Relaxed point defects in PCuAg2S4 (I-42m)

Each is one defect in a periodic cell, named by the atoms that it adds and removes. Nearby atoms may have rearranged, and its site needn't be the most stable one. Unless it was free, the lattice is the bulk crystal's, which may come from another functional.

One Ag vacancy (Ag15Cu8P8S32, charge -1), loosely relaxed in r2SCAN:
63
Lattice="0 10.4119 0 10.4119 0 0 2.603 2.603 -11.7895" pbc="T T T"
Ag 10.508 2.622 -11.73
Ag 5.067 7.769 -11.741
S 6.573 3.793 -10.061
S 11.948 3.885 -10.083
S 3.655 6.521 -10.079
S 6.583 9.002 -10.061
S 9.023 6.61 -10.044
S 11.809 9.03 -10.022
S 3.798 11.793 -9.994
S 9.012 11.82 -10.04
P 2.572 2.629 -8.852
P 7.791 2.613 -8.862
Cu 5.132 5.192 -8.885
Cu 10.451 5.178 -8.883
P 2.608 7.78 -8.862
P 7.79 7.796 -8.868
Cu 5.197 10.382 -8.832
Cu 10.394 10.399 -8.84
S 8.994 3.808 -7.669
S 6.592 6.594 -7.679
S 3.79 3.763 -7.601
S 11.803 6.641 -7.622
S 3.785 8.979 -7.628
S 8.966 8.981 -7.645
S 6.619 11.83 -7.644
S 11.802 11.836 -7.634
Ag 5.235 2.611 -5.871
Ag 10.42 2.647 -5.898
Ag 2.58 5.22 -5.91
Ag 7.773 5.18 -5.903
Ag 5.242 7.808 -5.907
Ag 10.425 7.829 -5.887
Ag 2.588 10.428 -5.894
Ag 7.786 10.384 -5.897
S 9.225 1.164 -4.19
S 1.199 4.047 -4.174
S 4.039 6.394 -4.154
S 9.213 6.38 -4.17
S 3.997 1.214 -4.115
S 6.424 3.996 -4.106
S 1.193 9.238 -4.15
S 6.381 9.225 -4.135
Cu 7.904 2.619 -2.966
Cu 2.637 7.838 -3.005
Cu 7.838 7.816 -3.002
Cu 2.542 2.605 -2.95
P 5.208 5.203 -2.921
P 10.392 5.191 -2.922
P 5.204 10.435 -2.917
P 10.433 10.451 -2.917
S 1.213 6.432 -1.793
S 9.212 9.214 -1.769
S 6.444 1.194 -1.744
S 1.052 1.301 -1.698
S 9.358 3.931 -1.701
S 3.981 4.031 -1.736
S 6.433 6.396 -1.748
S 3.995 9.244 -1.727
Ag 2.445 0.016 -0.042
Ag 5.229 2.598 -0.01
Ag 7.909 5.151 -0.04
Ag 0.034 7.807 -0.007
Ag 5.233 7.805 -0.011

One Cu vacancy (Ag16Cu7P8S32, charge -1), relaxed in r2SCAN:
63
Lattice="0 10.4119 0 10.4119 0 0 2.603 2.603 -11.7895" pbc="T T T"
Ag 10.385 7.79 -11.776
Ag 10.381 13.008 -11.772
S 6.612 3.804 -10.068
S 6.591 9.009 -10.052
S 11.823 3.814 -10.024
S 3.791 6.597 -10.042
S 8.999 6.584 -10.023
S 11.809 9.021 -10.025
S 3.795 11.813 -10.002
S 9.009 11.793 -10
Cu 5.198 5.179 -8.861
P 7.789 7.805 -8.856
P 2.591 2.606 -8.812
P 7.791 2.606 -8.844
Cu 10.4 5.182 -8.83
P 2.594 7.802 -8.844
Cu 5.194 10.387 -8.837
Cu 10.408 10.387 -8.806
S 6.605 6.618 -7.652
S 3.791 3.793 -7.609
S 8.988 3.774 -7.624
S 11.828 6.606 -7.634
S 3.774 8.99 -7.627
S 8.969 8.979 -7.631
S 6.59 11.842 -7.637
S 11.816 11.83 -7.599
Ag 7.789 5.2 -5.903
Ag 5.234 7.827 -5.902
Ag 10.434 7.817 -5.909
Ag 7.778 10.417 -5.904
Ag 5.198 2.571 -5.83
Ag 10.479 2.694 -5.834
Ag 2.523 5.155 -5.838
Ag 2.642 10.423 -5.84
S 9.214 1.172 -4.172
S 4.039 6.413 -4.173
S 9.206 6.417 -4.168
S 1.17 9.204 -4.16
S 6.426 9.204 -4.151
S 4.013 1.191 -4.083
S 6.418 4.046 -4.149
S 1.205 4.014 -4.044
Cu 7.843 2.622 -3.006
P 10.406 5.223 -2.965
Cu 2.635 7.83 -3.006
Cu 7.839 7.824 -2.99
P 5.212 10.418 -2.973
P 5.211 5.229 -2.917
P 10.403 10.41 -2.924
S 1.215 1.21 -1.871
S 6.433 1.197 -1.773
S 4.006 4.016 -1.848
S 1.195 6.438 -1.77
S 6.446 6.447 -1.768
S 4.024 9.217 -1.752
S 9.184 9.2 -1.751
S 9.204 4.034 -1.746
Ag 0.071 2.538 -0.068
Ag 5.208 2.667 -0.074
Ag 2.617 5.14 -0.055
Ag 2.506 0.016 -0.043
Ag 0.035 7.817 -0.005
Ag 5.235 7.818 -0.01

One P vacancy (Ag16Cu8P7S32, charge -5), relaxed in r2SCAN:
63
Lattice="0 10.4119 0 10.4119 0 0 2.603 2.603 -11.7895" pbc="T T T"
Ag 7.807 5.304 -11.774
Ag 3.268 10.282 -11.786
Ag 7.688 10.575 -11.751
Ag 10.413 7.774 -11.706
Ag 5.071 7.887 -11.705
Ag 5.344 12.512 -11.677
S 11.545 4.108 -10.361
S 3.745 11.813 -10.062
S 6.617 3.842 -10.044
S 3.825 6.584 -9.961
S 11.851 9.009 -10.013
S 6.547 9.088 -9.952
S 8.987 11.779 -9.974
S 8.985 6.627 -9.947
Cu 10.399 5.196 -8.867
Cu 5.089 10.509 -8.893
P 7.807 2.637 -8.839
P 2.577 7.776 -8.813
P 7.785 7.87 -8.818
Cu 5.247 5.165 -8.691
Cu 10.521 10.462 -8.69
S 3.84 3.84 -7.652
S 11.813 11.964 -7.726
S 9.062 3.735 -7.63
S 11.862 6.532 -7.608
S 6.632 6.652 -7.609
S 3.731 9.006 -7.598
S 9.012 9.037 -7.632
S 6.551 11.951 -7.623
Ag 2.106 10.343 -6.099
Ag 7.831 5.082 -5.964
Ag 10.485 7.795 -5.966
Ag 7.766 10.519 -5.99
Ag 10.317 1.805 -5.928
Ag 5.374 3.349 -5.93
Ag 5.227 7.894 -5.923
Ag 2.741 4.827 -5.784
S 4.084 1.216 -4.349
S 1.006 3.93 -4.284
S 4.08 6.39 -4.151
S 9.155 6.42 -4.223
S 6.439 9.262 -4.189
S 1.168 9.199 -4.148
S 9.099 1.156 -3.973
S 6.507 4.057 -3.936
Cu 2.577 2.576 -3.161
Cu 2.647 7.831 -3.079
P 5.176 10.509 -3.055
P 10.371 5.188 -3.037
Cu 7.824 7.849 -2.965
P 5.206 5.256 -2.855
P 10.409 10.384 -2.866
Cu 7.822 2.605 -2.726
S 1.251 6.363 -1.928
S 3.999 9.258 -1.889
S 1.296 1.136 -1.786
S 3.923 4.042 -1.757
S 6.338 1.157 -1.71
S 9.287 4.06 -1.689
S 9.286 9.14 -1.681
S 6.382 6.479 -1.648
Ag 0.102 2.503 -0.057
Ag 7.797 10.381 0.001

One P vacancy (Ag16Cu8P7S32, charge -4, atomic moments summing to 0.8 μB), loosely relaxed in r2SCAN:
63
Lattice="0 10.4119 0 10.4119 0 0 2.603 2.603 -11.7895" pbc="T T T"
Ag 7.807 5.281 -11.775
Ag 7.706 10.53 -11.766
Ag 10.406 7.792 -11.703
Ag 5.07 7.885 -11.732
Ag 3.241 10.335 -11.639
Ag 5.285 12.459 -11.617
S 11.63 4.029 -10.257
S 6.608 3.801 -10.049
S 3.816 6.588 -9.984
S 8.995 6.612 -9.964
S 11.872 9.026 -10.029
S 6.542 9.077 -9.969
S 8.987 11.785 -9.992
S 3.726 11.884 -9.907
Cu 10.412 5.198 -8.882
Cu 5.093 10.488 -8.874
P 7.812 2.601 -8.83
P 2.606 7.772 -8.817
P 7.786 7.857 -8.832
Cu 5.273 5.145 -8.699
Cu 10.54 10.428 -8.697
S 11.815 11.991 -7.801
S 3.796 3.874 -7.692
S 9.064 3.735 -7.632
S 6.634 6.643 -7.61
S 11.862 6.554 -7.616
S 3.735 9 -7.57
S 9.014 9.029 -7.644
S 6.566 11.92 -7.596
Ag 2.033 10.381 -6.153
Ag 10.354 1.923 -5.972
Ag 5.317 3.316 -5.989
Ag 7.822 5.076 -5.953
Ag 10.477 7.789 -5.961
Ag 7.774 10.474 -5.961
Ag 5.247 7.879 -5.913
Ag 2.714 4.834 -5.805
S 4.072 1.211 -4.332
S 1.05 3.946 -4.225
S 4.051 6.392 -4.161
S 9.178 6.407 -4.22
S 1.191 9.212 -4.176
S 6.426 9.251 -4.168
S 9.14 1.16 -4.02
S 6.468 4.041 -3.994
Cu 2.617 2.582 -3.112
Cu 2.646 7.841 -3.061
P 10.385 5.208 -2.999
Cu 7.83 7.838 -2.975
P 5.17 10.508 -3.041
P 5.199 5.256 -2.881
P 10.426 10.386 -2.88
Cu 7.827 2.615 -2.814
S 1.222 6.435 -1.868
S 3.994 9.264 -1.851
S 1.3 1.128 -1.777
S 6.35 1.175 -1.728
S 3.943 4.05 -1.748
S 9.258 4.065 -1.702
S 6.387 6.457 -1.674
S 9.298 9.135 -1.707
Ag 10.402 2.463 -0.096
Ag 7.849 0.054 -0.032

One interstitial S atom (Ag16Cu8P8S33, charge -2), loosely relaxed in r2SCAN:
65
Lattice="0 10.4119 0 10.4119 0 0 2.603 2.603 -11.7895" pbc="T T T"
Ag 5.144 7.727 -11.775
Ag 7.847 10.328 -11.768
Ag 10.35 7.836 -11.749
S 3.813 11.794 -10.055
S 6.547 3.828 -9.981
S 11.796 3.84 -10.046
S 9.011 6.592 -10.027
S 6.591 9.01 -10.049
S 3.827 6.515 -9.942
S 11.966 8.904 -9.879
S 8.922 11.959 -9.872
P 2.594 2.604 -8.898
Cu 10.402 10.379 -8.885
Cu 5.23 5.19 -8.777
Cu 10.389 5.193 -8.779
P 7.802 7.81 -8.847
Cu 5.188 10.388 -8.818
P 7.739 2.666 -8.717
P 2.666 7.733 -8.702
S 3.778 3.747 -7.657
S 9.004 8.999 -7.656
S 11.813 11.827 -7.711
S 6.635 6.64 -7.616
S 6.584 11.791 -7.556
S 8.864 3.942 -7.512
S 11.811 6.578 -7.52
S 3.942 8.883 -7.526
Ag 10.484 2.725 -6.074
Ag 2.664 10.448 -6.079
Ag 5.068 2.451 -5.944
Ag 2.519 5.006 -5.934
Ag 10.363 7.829 -5.824
Ag 7.812 10.325 -5.829
Ag 7.755 5.372 -5.695
Ag 5.368 7.78 -5.714
S 9.322 1.332 -4.329
S 6.282 3.871 -4.302
S 3.883 6.299 -4.3
S 1.329 9.329 -4.302
S 4.031 1.078 -4.147
S 1.095 4.045 -4.138
S 9.163 6.529 -3.988
S 6.52 9.171 -3.984
Cu 2.639 2.616 -3.11
Cu 7.846 2.635 -3.093
P 5.057 5.054 -3.083
Cu 2.642 7.844 -3.077
P 10.572 10.596 -3.097
P 10.381 5.259 -2.903
P 5.248 10.386 -2.899
Cu 7.852 7.838 -2.544
S 6.201 6.176 -1.954
S 9.457 9.48 -1.928
S 6.444 1.237 -1.762
S 1.338 1.353 -1.831
S 3.885 3.89 -1.814
S 1.234 6.446 -1.758
S 9.16 4.042 -1.74
S 4.039 9.168 -1.725
S 7.831 7.838 -0.206
Ag 2.598 0.014 -0.036
Ag 7.829 0.03 -0.013
Ag 0.036 2.637 -0.042
Ag 5.188 2.58 0
Ag 0.026 7.837 -0.03

One interstitial S atom (Ag16Cu8P8S33, charge -1, atomic moments summing to 0.8 μB), loosely relaxed in r2SCAN:
65
Lattice="0 10.4119 0 10.4119 0 0 2.603 2.603 -11.7895" pbc="T T T"
Ag 10.398 2.681 -11.784
Ag 7.79 5.175 -11.787
Ag 5.131 7.751 -11.77
Ag 2.686 10.395 -11.776
Ag 10.372 7.819 -11.713
Ag 7.836 10.353 -11.737
S 6.545 3.825 -9.981
S 11.805 3.845 -10.044
S 3.818 6.52 -9.951
S 9.003 6.58 -10.026
S 6.584 9.009 -10.048
S 3.824 11.802 -10.041
S 11.965 8.904 -9.886
S 8.923 11.967 -9.88
P 2.594 2.607 -8.89
P 7.797 7.806 -8.854
Cu 10.404 10.388 -8.934
Cu 5.215 5.186 -8.785
Cu 10.386 5.183 -8.787
Cu 5.187 10.386 -8.812
P 7.735 2.668 -8.713
P 2.662 7.727 -8.698
S 9.01 9.003 -7.683
S 11.809 11.827 -7.71
S 3.776 3.75 -7.646
S 6.627 6.634 -7.631
S 6.58 11.799 -7.557
S 8.874 3.927 -7.513
S 11.811 6.566 -7.531
S 3.926 8.889 -7.529
Ag 10.498 2.729 -6.052
Ag 2.669 10.466 -6.065
Ag 5.063 2.448 -5.93
Ag 2.506 5.003 -5.92
Ag 10.355 7.824 -5.866
Ag 7.808 10.316 -5.868
Ag 7.764 5.381 -5.733
Ag 5.378 7.78 -5.749
S 9.293 1.305 -4.335
S 6.306 3.892 -4.313
S 3.901 6.325 -4.31
S 1.31 9.299 -4.316
S 4.018 1.09 -4.121
S 1.101 4.037 -4.116
S 9.178 6.515 -4.015
S 6.513 9.183 -4.005
Cu 7.846 2.638 -3.092
P 5.087 5.086 -3.121
Cu 2.643 7.846 -3.075
P 10.537 10.553 -3.141
Cu 2.634 2.627 -3.041
P 10.381 5.253 -2.892
P 5.245 10.389 -2.894
Cu 7.872 7.847 -2.511
S 1.278 1.288 -1.852
S 6.224 6.191 -1.911
S 9.456 9.453 -1.87
S 6.441 1.246 -1.769
S 3.941 3.954 -1.816
S 1.237 6.448 -1.766
S 9.157 4.041 -1.738
S 4.041 9.165 -1.726
S 7.845 7.848 -0.205
Ag 0.033 2.625 -0.048
Ag 2.596 10.412 -0.039

One interstitial Ag atom (Ag17Cu8P8S32, charge +1), loosely relaxed in r2SCAN:
65
Lattice="0 10.4119 0 10.4119 0 0 2.603 2.603 -11.7895" pbc="T T T"
Ag 2.642 5.196 -11.757
Ag 7.842 5.219 -11.764
Ag 5.001 2.676 -11.717
Ag 5.194 7.822 -11.714
Ag 10.29 12.956 -11.724
Ag 9.019 8.548 -11.208
S 11.776 3.786 -10.062
S 6.571 3.813 -10.034
S 3.772 11.745 -10.002
S 8.916 11.71 -9.988
S 3.801 6.611 -9.948
S 6.627 8.968 -9.921
S 8.941 6.506 -9.818
S 11.815 9.095 -9.842
P 2.539 2.557 -8.855
P 7.73 2.595 -8.827
Cu 10.442 5.12 -8.776
Cu 5.174 5.161 -8.797
Cu 10.186 10.279 -8.761
Cu 5.179 10.361 -8.784
P 2.622 7.794 -8.709
P 7.68 7.7 -8.65
S 3.732 3.741 -7.667
S 11.735 11.808 -7.669
S 8.982 3.715 -7.63
S 11.827 6.588 -7.573
S 6.55 11.84 -7.617
S 6.511 6.511 -7.463
S 8.882 8.898 -7.46
S 3.787 8.997 -7.524
Ag 10.464 2.581 -5.873
Ag 5.191 2.684 -5.917
Ag 7.92 5.109 -5.85
Ag 2.711 5.212 -5.91
Ag 10.521 7.851 -5.864
Ag 2.494 10.498 -5.895
Ag 7.711 10.471 -5.878
Ag 5.219 7.876 -5.805
S 9.209 1.191 -4.189
S 3.993 1.262 -4.205
S 6.359 4.038 -4.168
S 1.251 4.052 -4.227
S 9.248 6.438 -4.187
S 4.003 6.427 -4.124
S 1.189 9.268 -4.128
S 6.368 9.284 -4.12
Cu 7.724 2.548 -3.091
Cu 2.632 2.672 -3.009
P 10.456 5.221 -3.033
Cu 2.592 7.831 -2.99
Cu 7.869 7.917 -3.01
P 5.144 10.501 -2.968
P 5.181 5.223 -2.943
P 10.396 10.462 -2.938
S 9.249 3.911 -1.953
S 6.385 1.235 -1.758
S 1.2 1.275 -1.79
S 1.219 6.396 -1.782
S 6.531 6.381 -1.837
S 3.858 9.371 -1.805
S 4.002 4.046 -1.719
S 9.199 9.28 -1.728
Ag 5.559 8.317 -0.437
Ag 9.03 5.193 -0.003
Ag 0.023 7.819 -0.044

One interstitial Cu atom (Ag16Cu9P8S32, charge +1), relaxed in r2SCAN:
65
Lattice="0 10.4119 0 10.4119 0 0 2.603 2.603 -11.7895" pbc="T T T"
Ag 4.968 7.79 -11.785
Cu 7.81 7.756 -11.783
Ag 10.611 7.775 -11.761
Ag 5.194 13.002 -11.777
Ag 10.375 12.992 -11.77
S 11.827 3.81 -10.055
S 6.568 3.802 -9.988
S 3.797 6.578 -9.964
S 8.951 6.627 -10.025
S 6.63 8.98 -10.034
S 11.812 9.064 -10.009
S 3.793 11.815 -10.022
S 9.026 11.79 -9.994
Cu 10.413 5.183 -8.889
Cu 5.195 10.404 -8.873
P 2.587 2.605 -8.836
P 7.802 2.591 -8.828
Cu 5.193 5.184 -8.774
P 2.582 7.826 -8.825
Cu 10.385 10.381 -8.784
P 7.792 7.811 -8.734
S 9.01 3.787 -7.658
S 11.764 6.646 -7.664
S 3.768 3.78 -7.606
S 6.604 6.617 -7.563
S 3.778 9.021 -7.643
S 8.985 8.986 -7.552
S 6.626 11.788 -7.647
S 11.802 11.835 -7.632
Ag 2.472 5.187 -5.953
Ag 5.213 2.539 -5.939
Ag 10.474 2.684 -5.892
Ag 7.862 5.151 -5.9
Ag 5.181 7.898 -5.9
Ag 2.597 10.448 -5.899
Ag 10.465 7.802 -5.84
Ag 7.766 10.429 -5.842
S 9.257 1.208 -4.187
S 6.385 4 -4.215
S 3.995 6.378 -4.234
S 9.207 6.388 -4.152
S 1.212 9.251 -4.158
S 4.019 1.212 -4.144
S 1.229 4.026 -4.115
S 6.392 9.2 -4.137
Cu 7.845 2.632 -3.057
P 5.199 5.212 -3.046
Cu 2.644 7.824 -3.047
Cu 7.845 7.829 -2.985
P 5.21 10.423 -2.954
Cu 2.618 2.596 -2.948
P 10.417 5.222 -2.946
P 10.417 10.432 -2.946
S 6.465 1.203 -1.812
S 9.223 3.989 -1.784
S 6.386 6.368 -1.767
S 1.208 6.459 -1.797
S 3.983 9.234 -1.781
S 9.214 9.233 -1.761
S 1.204 1.209 -1.747
S 4.047 4.046 -1.743
Ag 5.224 2.327 -0.007
Ag 0.047 2.64 0.001
Ag 0.026 7.819 -0.013
Ag 5.241 7.975 -0.031

One interstitial P atom (Ag16Cu8P9S32, charge +3), loosely relaxed in r2SCAN:
65
Lattice="0 10.4119 0 10.4119 0 0 2.603 2.603 -11.7895" pbc="T T T"
Ag 10.365 2.733 -11.768
Ag 12.95 5.427 -11.786
Ag 7.901 4.586 -11.603
Ag 4.551 7.827 -11.629
Ag 10.528 7.512 -11.467
Ag 7.426 10.551 -11.447
S 11.835 3.835 -10.023
S 8.848 6.394 -9.987
S 6.377 8.816 -9.97
S 11.902 9.007 -10.044
S 3.83 11.789 -9.974
S 9.002 11.851 -10.028
S 6.48 3.687 -9.835
S 3.735 6.459 -9.783
Cu 10.43 10.394 -8.986
P 2.575 2.578 -8.844
Cu 10.384 5.154 -8.801
P 7.732 7.719 -8.784
P 7.81 2.539 -8.726
P 2.55 7.797 -8.723
Cu 5.173 10.355 -8.746
Cu 5.209 5.131 -8.609
S 8.989 8.985 -7.803
S 11.755 11.789 -7.698
S 9.058 3.687 -7.557
S 11.633 6.732 -7.568
S 6.743 11.626 -7.561
S 3.727 3.702 -7.539
S 6.635 6.562 -7.504
S 3.683 9.035 -7.528
Ag 5.061 2.185 -6.071
Ag 2.201 5.014 -6.096
Ag 7.952 5.096 -5.856
Ag 5.208 7.912 -5.932
Ag 10.416 8.23 -5.878
Ag 8.234 10.352 -5.852
Ag 10.663 2.571 -5.797
Ag 2.445 10.555 -5.833
S 3.881 6.331 -4.466
S 6.281 3.872 -4.425
S 9.356 6.428 -4.272
S 6.396 9.386 -4.291
S 3.959 1.242 -4.059
S 9.281 1.258 -4.047
S 1.273 4.045 -4.019
S 1.225 9.276 -4.021
P 5.264 5.299 -3.438
Cu 8.083 8.145 -3.289
Cu 2.22 2.261 -3.139
Cu 7.778 2.739 -3.079
Cu 2.727 7.774 -3.083
P 10.399 5.269 -2.925
P 5.22 10.43 -2.949
P 10.405 10.439 -2.81
S 6.594 6.605 -2.454
S 6.408 1.291 -1.82
S 9.088 4.116 -1.766
S 1.277 6.444 -1.801
S 4.106 9.092 -1.784
S 9.188 9.235 -1.669
S 1.147 1.162 -1.525
S 4.516 4.596 -1.534
P 5.89 5.927 -0.624
Ag 0.178 7.845 -0.012
Ag 2.718 10.203 -0.007

One interstitial P atom (Ag16Cu8P9S32, charge +2, atomic moments summing to 0.7 μB), loosely relaxed in r2SCAN:
65
Lattice="0 10.4119 0 10.4119 0 0 2.603 2.603 -11.7895" pbc="T T T"
Ag 10.341 2.729 -11.78
Ag 7.899 4.61 -11.608
Ag 4.579 7.833 -11.627
Ag 10.51 7.525 -11.431
Ag 7.427 10.597 -11.421
S 11.829 3.829 -10.039
S 11.902 9.003 -10.043
S 3.839 11.791 -9.986
S 9.009 11.848 -10.011
S 8.827 6.364 -9.938
S 6.374 8.794 -9.935
S 6.488 3.683 -9.827
S 3.733 6.457 -9.786
Cu 10.417 10.363 -8.979
P 2.571 2.576 -8.861
Cu 10.384 5.12 -8.791
P 7.704 7.685 -8.77
P 7.812 2.531 -8.713
P 2.55 7.794 -8.721
Cu 5.165 10.357 -8.739
Cu 5.215 5.139 -8.607
S 8.974 8.96 -7.792
S 11.755 11.78 -7.715
S 3.715 3.708 -7.562
S 11.631 6.72 -7.577
S 6.733 11.62 -7.556
S 9.06 3.662 -7.531
S 3.667 9.033 -7.519
S 6.61 6.552 -7.449
Ag 5.054 2.223 -6.089
Ag 2.204 5.018 -6.097
Ag 5.184 7.928 -5.903
Ag 10.436 8.251 -5.888
Ag 8.253 10.363 -5.862
Ag 10.692 2.556 -5.789
Ag 7.965 5.108 -5.847
Ag 2.439 10.572 -5.826
S 3.876 6.319 -4.468
S 6.278 3.878 -4.44
S 9.4 6.428 -4.297
S 6.398 9.421 -4.314
S 3.961 1.267 -4.073
S 9.284 1.26 -4.04
S 1.299 4.032 -4.016
S 1.227 9.279 -4.011
P 5.268 5.3 -3.421
Cu 8.084 8.145 -3.327
Cu 2.2 2.222 -3.135
Cu 7.775 2.745 -3.092
Cu 2.723 7.765 -3.087
P 5.215 10.442 -2.964
P 10.406 5.257 -2.936
P 10.398 10.433 -2.8
S 6.625 6.58 -2.496
S 6.403 1.301 -1.83
S 9.078 4.141 -1.787
S 1.275 6.439 -1.799
S 4.128 9.088 -1.818
S 9.172 9.219 -1.683
S 1.13 1.15 -1.501
S 4.537 4.596 -1.54
P 5.902 5.986 -0.626
Ag 10.326 2.87 -0.01
Ag 0.172 7.835 -0.01
Ag 2.764 10.201 -0.021

S in place of one Ag atom (Ag15Cu8P8S33, charge +1), loosely relaxed in r2SCAN:
64
Lattice="0 10.4119 0 10.4119 0 0 2.603 2.603 -11.7895" pbc="T T T"
Ag 7.797 10.454 -11.779
S 2.589 5.186 -10.973
S 6.627 3.783 -10.105
S 8.982 6.626 -10.078
S 6.524 8.976 -10.111
S 11.765 8.997 -10.069
S 3.821 11.805 -10.052
S 9.077 11.861 -10.088
S 11.822 3.929 -9.869
S 3.793 6.47 -9.871
P 7.817 2.603 -8.889
P 7.764 7.816 -8.899
Cu 5.208 10.391 -8.881
Cu 10.373 10.401 -8.885
Cu 5.318 5.076 -8.78
Cu 10.27 5.278 -8.787
P 2.456 7.903 -8.75
P 2.742 2.498 -8.724
S 6.586 6.646 -7.657
S 8.95 9.011 -7.704
S 6.644 11.794 -7.706
S 11.803 11.826 -7.654
S 8.971 3.78 -7.632
S 11.768 6.637 -7.582
S 3.755 9.017 -7.645
S 3.873 3.714 -7.539
Ag 10.378 2.604 -5.879
Ag 2.635 5.212 -5.913
Ag 7.729 5.21 -5.921
Ag 10.269 7.812 -5.908
Ag 5.25 7.886 -5.896
Ag 7.767 10.36 -5.911
Ag 5.451 2.549 -5.835
Ag 2.545 10.49 -5.838
S 9.205 1.142 -4.209
S 4.04 1.227 -4.168
S 1.19 4.055 -4.227
S 4.041 6.41 -4.191
S 9.173 6.396 -4.169
S 1.165 9.17 -4.206
S 6.458 4.035 -4.096
S 6.411 9.22 -4.133
Cu 2.563 2.615 -3.041
Cu 7.922 2.628 -2.979
P 10.4 5.216 -2.985
Cu 2.641 7.838 -3.034
Cu 7.831 7.82 -2.956
P 10.435 10.411 -2.983
P 5.198 5.223 -2.944
P 5.216 10.437 -2.949
S 1.115 1.246 -1.823
S 6.442 1.224 -1.787
S 3.967 4.019 -1.793
S 9.37 3.963 -1.759
S 1.233 6.422 -1.82
S 4.004 9.243 -1.776
S 9.231 9.217 -1.758
S 6.375 6.433 -1.744
Ag 2.522 0.039 -0.106
Ag 5.227 2.625 -0.081
Ag 7.81 5.105 -0.144
Ag 7.891 0.07 -0.01
Ag 2.455 5.123 -0.007
Ag 0.041 7.76 -0.042

S in place of one Cu atom (Ag16Cu7P8S33, charge +1), loosely relaxed in r2SCAN:
64
Lattice="0 10.4119 0 10.4119 0 0 2.603 2.603 -11.7895" pbc="T T T"
Ag 5.547 7.737 -11.716
Ag 10.314 7.716 -11.719
Ag 2.7 10.292 -11.71
Ag 12.62 5.636 -11.458
S 11.749 3.726 -10.082
S 6.71 3.879 -10.077
S 3.86 11.875 -10.12
S 3.913 6.684 -10.035
S 11.812 8.969 -10.003
S 6.747 9.124 -10.02
S 9.037 11.771 -9.954
S 9.036 6.565 -9.932
P 2.625 2.61 -8.896
Cu 5.284 5.213 -8.888
Cu 5.238 10.47 -8.895
P 7.836 2.64 -8.848
Cu 10.512 5.184 -8.796
P 2.665 7.818 -8.812
P 7.852 7.855 -8.814
Cu 10.467 10.381 -8.778
S 3.774 3.866 -7.723
S 3.835 9.068 -7.672
S 11.98 11.749 -7.663
S 6.575 11.936 -7.654
S 9.034 3.8 -7.606
S 12.005 6.528 -7.597
S 6.604 6.697 -7.644
S 9.052 8.987 -7.564
Ag 10.279 2.213 -6.108
Ag 5.316 2.946 -5.957
Ag 7.71 5.22 -5.987
Ag 10.55 7.707 -5.971
Ag 7.549 10.297 -6.03
Ag 5.234 7.947 -5.911
Ag 2.75 10.358 -5.801
Ag 2.752 4.831 -5.646
S 9.079 1.101 -4.258
S 4.305 1.185 -4.333
S 9.296 6.35 -4.191
S 4.036 6.444 -4.2
S 1.174 9.211 -4.183
S 6.494 4.128 -4.132
S 6.488 9.125 -4.095
S 0.952 3.798 -3.999
P 10.211 10.247 -3.082
Cu 7.76 2.547 -3.021
Cu 7.89 7.717 -2.953
Cu 2.58 7.77 -3.008
P 5.276 10.426 -3.032
P 5.289 5.335 -2.935
P 10.315 5.272 -2.798
S 1.869 2.501 -2.651
S 4.072 4.117 -1.887
S 3.9 9.332 -1.866
S 0.631 1.199 -1.662
S 6.407 1.204 -1.747
S 9.084 4.007 -1.733
S 1.245 6.33 -1.699
S 6.459 6.505 -1.699
S 9.208 9.08 -1.738
Ag 5.236 2.832 -0.084
Ag 5.228 8.123 -0.116
Ag 2.669 0.096 -0.043
Ag 7.673 10.278 -0.049

S in place of one P atom (Ag16Cu8P7S33, charge +1), loosely relaxed in r2SCAN:
64
Lattice="0 10.4119 0 10.4119 0 0 2.603 2.603 -11.7895" pbc="T T T"
Ag 5.174 7.753 -11.761
Ag 10.41 7.791 -11.761
S 11.76 3.872 -10.12
S 3.867 11.733 -10.089
S 6.598 3.808 -10.03
S 3.806 6.586 -9.991
S 8.986 6.593 -10.019
S 6.62 9.007 -10.037
S 11.817 9.016 -10.027
S 9.007 11.793 -10.007
S 2.593 2.599 -8.877
Cu 10.412 5.187 -8.892
Cu 5.202 10.388 -8.875
P 7.799 2.6 -8.845
Cu 5.191 5.165 -8.78
P 2.595 7.808 -8.831
P 7.794 7.801 -8.812
Cu 10.418 10.385 -8.781
S 3.82 3.799 -7.583
S 9.008 3.774 -7.64
S 6.605 6.616 -7.607
S 11.831 6.597 -7.633
S 3.773 9.009 -7.622
S 8.987 8.978 -7.602
S 6.601 11.833 -7.635
S 11.76 11.782 -7.586
Ag 5.246 2.648 -5.876
Ag 10.419 2.569 -5.871
Ag 2.637 5.182 -5.876
Ag 7.842 5.18 -5.9
Ag 10.454 7.774 -5.896
Ag 5.237 7.881 -5.895
Ag 2.522 10.405 -5.87
Ag 7.745 10.397 -5.894
S 4.022 1.175 -4.178
S 9.203 1.17 -4.159
S 1.178 4.027 -4.169
S 6.414 4.033 -4.156
S 4.036 6.416 -4.174
S 9.215 6.412 -4.149
S 1.18 9.207 -4.132
S 6.41 9.221 -4.118
Cu 2.637 2.628 -3.039
Cu 7.838 2.621 -3.011
P 5.209 5.222 -2.95
Cu 2.642 7.825 -3.003
Cu 7.834 7.824 -2.954
P 10.406 5.223 -2.945
P 5.206 10.425 -2.935
P 10.406 10.419 -2.932
S 1.22 1.224 -1.79
S 6.39 1.247 -1.768
S 3.991 4.03 -1.779
S 9.208 4.025 -1.761
S 1.237 6.397 -1.779
S 6.42 6.399 -1.757
S 4.012 9.218 -1.744
S 9.216 9.232 -1.724
Ag 7.722 0.02 -0.009
Ag 0.049 2.643 -0.034
Ag 5.162 2.638 -0.012
Ag 0.063 7.771 -0.036
Ag 5.265 7.805 -0.014
Ag 2.579 10.399 -0.015
